Relaxed surfaces of Sr6Ga7O16 (I-43d)

Miller indices refer to the conventional cell with roughly a = 12.6 Å. A slab's termination, or an adsorbate's site, needn't be the most stable one. Unless it was free, the lattice is the bulk crystal's, which may come from another functional.

A (100) slab with O added as an adsorbate (28 Ga, 65 O and 24 Sr atoms), relaxed in RPBE with the first 85 atoms held:
117
Lattice="12.938 0 0 0 12.938 0 0 0 28.1775" pbc="T T F"
Sr 6.469 3.234 6.475
O 6.144 0.796 6.764
O 6.794 5.673 6.764
O 9.301 7.682 7.24
O 3.637 11.725 7.24
O 8.62 2.447 7.339
O 4.318 4.022 7.339
O 1.356 2.476 7.572
O 11.582 3.993 7.572
Ga 4.91 0.085 7.89
Sr 1.506 0.206 7.929
Sr 8.158 0.19 7.872
Sr 4.78 6.279 7.872
Sr 11.432 6.263 7.929
Ga 8.028 6.384 7.89
Ga 3.019 3 8.086
Ga 9.919 3.469 8.086
Ga 9.864 9.184 8.082
Ga 3.074 10.223 8.082
O 11.634 8.869 8.471
O 1.304 10.538 8.471
O 3.699 1.229 8.743
O 9.239 5.24 8.743
O 4.053 8.87 8.744
O 8.885 10.537 8.744
O 6.932 7.241 9.244
O 6.006 12.166 9.244
Sr 6.469 9.703 9.343
Ga 0 9.703 9.524
Sr 0 3.234 9.684
O 10.422 2.807 9.863
O 2.516 3.662 9.863
O 0.852 0.852 10.289
O 12.086 5.617 10.289
O 8.425 0.427 10.422
O 4.513 6.042 10.422
O 0.719 8.425 10.714
O 12.219 10.982 10.714
Ga 6.265 6.673 10.938
Ga 6.673 12.734 10.938
Sr 3.234 1.457 11.141
Ga 9.703 1.617 11.141
Ga 3.234 4.852 11.141
Sr 9.703 5.012 11.141
Sr 3.234 8.247 11.141
Sr 9.703 11.16 11.141
Ga 0.204 6.673 11.345
Ga 12.734 12.734 11.345
O 5.75 8.425 11.569
O 7.188 10.982 11.569
O 10.982 0.427 11.86
O 1.956 6.042 11.86
O 5.617 0.852 11.994
O 7.321 5.617 11.994
O 8.985 2.807 12.419
O 3.953 3.662 12.419
Sr 6.469 3.234 12.598
Ga 6.469 9.703 12.759
Sr 0 9.703 12.919
O 12.511 7.188 13.098
O 0.427 12.219 13.098
O 2.382 8.851 13.524
O 10.556 10.556 13.524
O 2.807 1.278 13.657
O 10.131 5.191 13.657
O 7.747 8.985 13.949
O 5.191 10.422 13.949
Ga 3.438 3.031 14.172
Ga 9.5 3.438 14.172
Ga 1.617 0 14.376
Sr 5.012 0 14.376
Sr 11.16 0 14.376
Sr 1.778 6.469 14.376
Sr 7.926 6.469 14.376
Ga 11.321 6.469 14.376
Ga 9.5 9.5 14.58
Ga 3.438 9.907 14.58
O 5.191 2.516 14.803
O 7.747 3.953 14.803
O 10.131 7.747 15.095
O 2.807 11.66 15.095
O 10.556 2.382 15.228
O 2.382 4.087 15.228
O 0.427 0.719 15.654
O 12.511 5.75 15.654
Sr 12.899 3.259 15.811
Ga 6.483 3.199 16.036
O 4.006 9.117 16.218
Sr 6.48 9.816 16.197
O 8.989 10.157 16.274
O 5.622 12.071 16.683
O 7.347 7.317 16.805
O 10.967 12.552 16.822
O 5.634 4.617 16.94
O 1.971 6.791 16.885
O 7.293 1.904 17.046
Ga 12.727 0.09 17.379
Ga 0.203 6.282 17.416
Ga 5.965 6.358 17.414
Sr 9.659 1.642 17.554
Ga 3.154 8.098 17.624
Sr 3.197 4.569 17.688
Sr 9.858 8.062 17.653
Ga 9.745 11.299 17.662
Sr 3.179 11.455 17.708
Ga 6.62 0.214 17.909
O 0.481 4.485 17.98
O 12.315 1.833 18.164
O 0.839 11.838 18.201
O 8.467 12.547 18.191
O 4.462 6.857 18.29
O 12.112 7.49 18.259
O 2.442 9.366 18.702
O 10.575 10.063 18.712
Ga 0.766 2.834 18.852
O 2.488 2.678 19.109
Sr 0.038 9.689 19.063

A (100) slab (28 Ga, 64 O and 24 Sr atoms), relaxed in RPBE with the first 85 atoms held:
116
Lattice="12.938 0 0 0 12.938 0 0 0 28.1775" pbc="T T F"
Sr 6.469 3.234 6.475
O 6.144 0.796 6.764
O 6.794 5.673 6.764
O 9.301 7.682 7.24
O 3.637 11.725 7.24
O 8.62 2.447 7.339
O 4.318 4.022 7.339
O 1.356 2.476 7.572
O 11.582 3.993 7.572
Ga 4.91 0.085 7.89
Sr 1.506 0.206 7.929
Sr 8.158 0.19 7.872
Sr 4.78 6.279 7.872
Sr 11.432 6.263 7.929
Ga 8.028 6.384 7.89
Ga 3.019 3 8.086
Ga 9.919 3.469 8.086
Ga 9.864 9.184 8.082
Ga 3.074 10.223 8.082
O 11.634 8.869 8.471
O 1.304 10.538 8.471
O 3.699 1.229 8.743
O 9.239 5.24 8.743
O 4.053 8.87 8.744
O 8.885 10.537 8.744
O 6.932 7.241 9.244
O 6.006 12.166 9.244
Sr 6.469 9.703 9.343
Ga 0 9.703 9.524
Sr 0 3.234 9.684
O 10.422 2.807 9.863
O 2.516 3.662 9.863
O 0.852 0.852 10.289
O 12.086 5.617 10.289
O 8.425 0.427 10.422
O 4.513 6.042 10.422
O 0.719 8.425 10.714
O 12.219 10.982 10.714
Ga 6.265 6.673 10.938
Ga 6.673 12.734 10.938
Sr 3.234 1.457 11.141
Ga 9.703 1.617 11.141
Ga 3.234 4.852 11.141
Sr 9.703 5.012 11.141
Sr 3.234 8.247 11.141
Sr 9.703 11.16 11.141
Ga 0.204 6.673 11.345
Ga 12.734 12.734 11.345
O 5.75 8.425 11.569
O 7.188 10.982 11.569
O 10.982 0.427 11.86
O 1.956 6.042 11.86
O 5.617 0.852 11.994
O 7.321 5.617 11.994
O 8.985 2.807 12.419
O 3.953 3.662 12.419
Sr 6.469 3.234 12.598
Ga 6.469 9.703 12.759
Sr 0 9.703 12.919
O 12.511 7.188 13.098
O 0.427 12.219 13.098
O 2.382 8.851 13.524
O 10.556 10.556 13.524
O 2.807 1.278 13.657
O 10.131 5.191 13.657
O 7.747 8.985 13.949
O 5.191 10.422 13.949
Ga 3.438 3.031 14.172
Ga 9.5 3.438 14.172
Ga 1.617 0 14.376
Sr 5.012 0 14.376
Sr 11.16 0 14.376
Sr 1.778 6.469 14.376
Sr 7.926 6.469 14.376
Ga 11.321 6.469 14.376
Ga 9.5 9.5 14.58
Ga 3.438 9.907 14.58
O 5.191 2.516 14.803
O 7.747 3.953 14.803
O 10.131 7.747 15.095
O 2.807 11.66 15.095
O 10.556 2.382 15.228
O 2.382 4.087 15.228
O 0.427 0.719 15.654
O 12.511 5.75 15.654
Ga 6.476 3.208 16.037
Sr 12.896 3.218 15.967
O 4.02 9.142 16.222
Sr 6.492 9.853 16.206
O 8.989 10.144 16.274
O 5.597 12.088 16.667
O 1.987 6.839 16.835
O 7.346 7.318 16.825
O 10.963 12.521 16.816
O 5.592 4.634 16.92
O 7.255 1.928 17.074
Ga 12.692 0.19 17.421
Ga 0.218 6.278 17.423
Ga 5.958 6.366 17.414
Sr 9.637 1.617 17.532
Sr 3.129 4.732 17.543
Ga 3.149 8.141 17.612
Sr 9.871 8.066 17.655
Ga 9.726 11.303 17.662
Sr 3.165 11.464 17.677
Ga 6.559 0.232 17.939
O 12.208 1.938 18.047
O 0.665 4.529 18.053
O 12.143 7.527 18.227
O 0.843 11.949 18.239
O 8.412 12.526 18.162
O 4.431 6.857 18.265
O 2.419 9.395 18.686
O 10.547 10.069 18.727
Sr 0.015 9.759 19.043
Ga 12.84 3.227 19.464
